Relaxed structures: Au(111) on MgWO4(010) (wolframite structure)

The metal film is strained to fit the substrate, and the learned potential PET-MAD placed it. DFT then relaxed the substrate's upper half and the film's two nearest planes, with the rest of the film rigid.

The substrate's slab alone (12 Mg, 48 O and 12 W atoms), relaxed in r2SCAN+rVV10:
72
Lattice="-4.9106 0 0 0.1146 -14.0048 0 0 0 31.4447" pbc="T T F"
O -1.988 -12.786 5.506
O -0.251 -10.532 5.5
O -2.027 -8.118 5.506
O -0.289 -5.864 5.5
O -2.065 -3.45 5.506
O -0.328 -1.196 5.5
Mg -3.555 -13.993 6.029
Mg -3.593 -9.325 6.029
Mg -3.631 -4.656 6.029
W -1.121 -11.654 6.571
W -1.159 -6.986 6.571
W -1.197 -2.318 6.571
O -4.522 -12.694 7.076
O -2.636 -10.632 7.076
O -4.56 -8.025 7.076
O -2.674 -5.964 7.076
O -4.599 -3.357 7.076
O -2.712 -1.295 7.076
O -2.054 -12.688 8.265
O -0.205 -10.649 8.261
O -2.093 -8.019 8.265
O -0.244 -5.981 8.261
O -2.131 -3.351 8.265
O -0.282 -1.312 8.261
W -3.584 -11.673 8.715
W -3.622 -7.005 8.715
W -3.661 -2.337 8.715
Mg -1.151 -9.337 9.537
Mg -1.189 -4.668 9.537
Mg -1.228 0 9.537
O -4.32 -12.871 9.819
O -2.855 -10.47 9.819
O -4.358 -8.203 9.819
O -2.893 -5.802 9.819
O -4.396 -3.535 9.819
O -2.931 -1.134 9.819
O -1.865 -12.871 11.195
O -0.4 -10.47 11.195
O -1.903 -8.203 11.195
O -0.438 -5.802 11.195
O -1.941 -3.535 11.195
O -0.476 -1.133 11.195
Mg -3.607 -9.337 11.476
Mg -3.645 -4.668 11.476
Mg -3.683 0 11.476
W -1.133 -11.669 12.298
W -1.171 -7.001 12.298
W -1.209 -2.333 12.298
O -4.512 -12.692 12.75
O -2.663 -10.652 12.748
O -4.55 -8.023 12.75
O -2.701 -5.984 12.748
O -4.589 -3.355 12.75
O -2.739 -1.316 12.748
O -2.079 -12.705 13.937
O -0.191 -10.645 13.936
O -2.118 -8.037 13.937
O -0.229 -5.976 13.936
O -2.156 -3.369 13.937
O -0.267 -1.308 13.936
W -3.592 -11.679 14.442
W -3.63 -7.011 14.442
W -3.668 -2.343 14.442
Mg -1.157 -9.343 14.98
Mg -1.195 -4.675 14.98
Mg -1.233 -0.006 14.98
O -4.461 -12.803 15.508
O -2.724 -10.55 15.506
O -4.499 -8.135 15.508
O -2.762 -5.882 15.506
O -4.538 -3.467 15.508
O -2.8 -1.213 15.506

The strained film alone (40 Au atoms), relaxed in r2SCAN+rVV10:
40
Lattice="-4.9106 0 0 0.1146 -14.0048 0 0 0 31.4447" pbc="T T F"
Au -0.866 -13.198 17.488
Au -3.332 -11.798 17.488
Au -0.888 -10.397 17.488
Au -3.355 -8.997 17.488
Au -0.911 -7.597 17.488
Au -3.378 -6.196 17.488
Au -0.934 -4.796 17.488
Au -3.401 -3.395 17.488
Au -0.957 -1.995 17.488
Au -3.424 -0.594 17.488
Au -2.507 -13.196 20.001
Au -0.063 -11.796 20.001
Au -2.53 -10.395 20.001
Au -0.086 -8.994 20.001
Au -2.553 -7.594 20.001
Au -0.109 -6.194 20.001
Au -2.576 -4.793 20.001
Au -0.132 -3.393 20.001
Au -2.599 -1.992 20.001
Au -0.155 -0.592 20.001
Au -4.131 -13.185 22.438
Au -1.687 -11.784 22.438
Au -4.154 -10.384 22.438
Au -1.71 -8.984 22.438
Au -4.177 -7.583 22.438
Au -1.733 -6.183 22.438
Au -4.2 -4.782 22.438
Au -1.756 -3.382 22.438
Au -4.222 -1.981 22.438
Au -1.779 -0.581 22.438
Au -0.857 -13.185 24.805
Au -3.324 -11.784 24.805
Au -0.88 -10.384 24.805
Au -3.347 -8.984 24.805
Au -0.903 -7.583 24.805
Au -3.37 -6.183 24.805
Au -0.926 -4.782 24.805
Au -3.393 -3.382 24.805
Au -0.949 -1.981 24.805
Au -3.416 -0.581 24.805
